Relaxed structures from a DFT study of the gas-phase abstraction Mo(N(CH3)2)4 + H → Mo(CH3NCH2)(N(CH3)2)3 + H2

They can include metastable forms and fragments. Learned potentials proposed many of the starting structures.

A free molecule (8 C, 23 H, 1 Mo and 4 N atoms, doublet), relaxed in ωB97X-D3(BJ):
36
pbc="F F F"
Mo -0.285 -0.025 0.07
C -2.103 1.035 -0.235
H -3.082 0.546 -0.126
H -2.132 2.11 0.009
N -1.339 0.682 -1.37
C -1.003 1.637 -2.402
H -0.199 1.241 -3.039
H -1.883 1.829 -3.039
H -0.674 2.608 -1.982
C 2.253 0.738 -1.428
H 2.258 1.52 -0.655
H 3.279 0.326 -1.504
H 2.025 1.222 -2.399
N 1.303 -0.306 -1.094
C 1.216 -1.303 -2.145
H 2.199 -1.784 -2.314
H 0.498 -2.091 -1.869
H 0.887 -0.871 -3.112
C 1.779 0.804 1.983
H 2.274 0.049 1.354
H 1.739 0.419 3.021
H 2.418 1.708 1.99
N 0.447 1.105 1.476
C -0.226 2.088 2.303
H -0.333 1.728 3.345
H 0.348 3.034 2.338
H -1.227 2.302 1.913
C -0.072 -2.529 1.527
H 0.175 -3.488 1.031
H -0.532 -2.757 2.507
H 0.878 -2.003 1.718
N -0.95 -1.717 0.706
C -2.225 -2.336 0.415
H -2.82 -1.692 -0.245
H -2.085 -3.311 -0.091
H -2.805 -2.517 1.341

The reactants' complex (8 C, 25 H, 1 Mo and 4 N atoms, doublet), relaxed in ωB97X-D3(BJ):
38
pbc="F F F"
Mo 0.223 -0.199 0.223
C 2.155 1.155 2.017
H 1.996 0.904 3.083
H 2.732 2.098 1.974
H 2.767 0.36 1.568
N 0.894 1.307 1.301
C 0.123 2.384 1.9
H -0.029 2.21 2.984
H 0.654 3.349 1.796
H -0.861 2.473 1.429
C -1.084 2.09 -1.137
H -0.025 2.144 -1.437
H -1.32 3.025 -0.588
H -1.695 2.091 -2.061
N -1.333 0.9 -0.351
C -2.693 0.826 0.129
H -3.424 0.747 -0.702
H -2.826 -0.044 0.785
H -2.967 1.731 0.712
C -1.934 -2.057 -0.752
H -1.731 -2.968 -1.349
H -2.921 -2.204 -0.271
H -2.005 -1.207 -1.443
N -0.871 -1.851 0.222
C -0.752 -3.029 1.062
H 0.021 -2.886 1.827
H -0.483 -3.92 0.46
H -1.71 -3.261 1.569
C 1.467 -1.61 -2.096
H 0.721 -2.349 -1.778
H 1.198 -1.244 -3.106
H 2.448 -2.113 -2.171
N 1.536 -0.514 -1.14
C 2.55 0.467 -1.5
H 3.549 -0.006 -1.535
H 2.347 0.9 -2.498
H 2.574 1.283 -0.767
H 0.712 -0.982 1.642
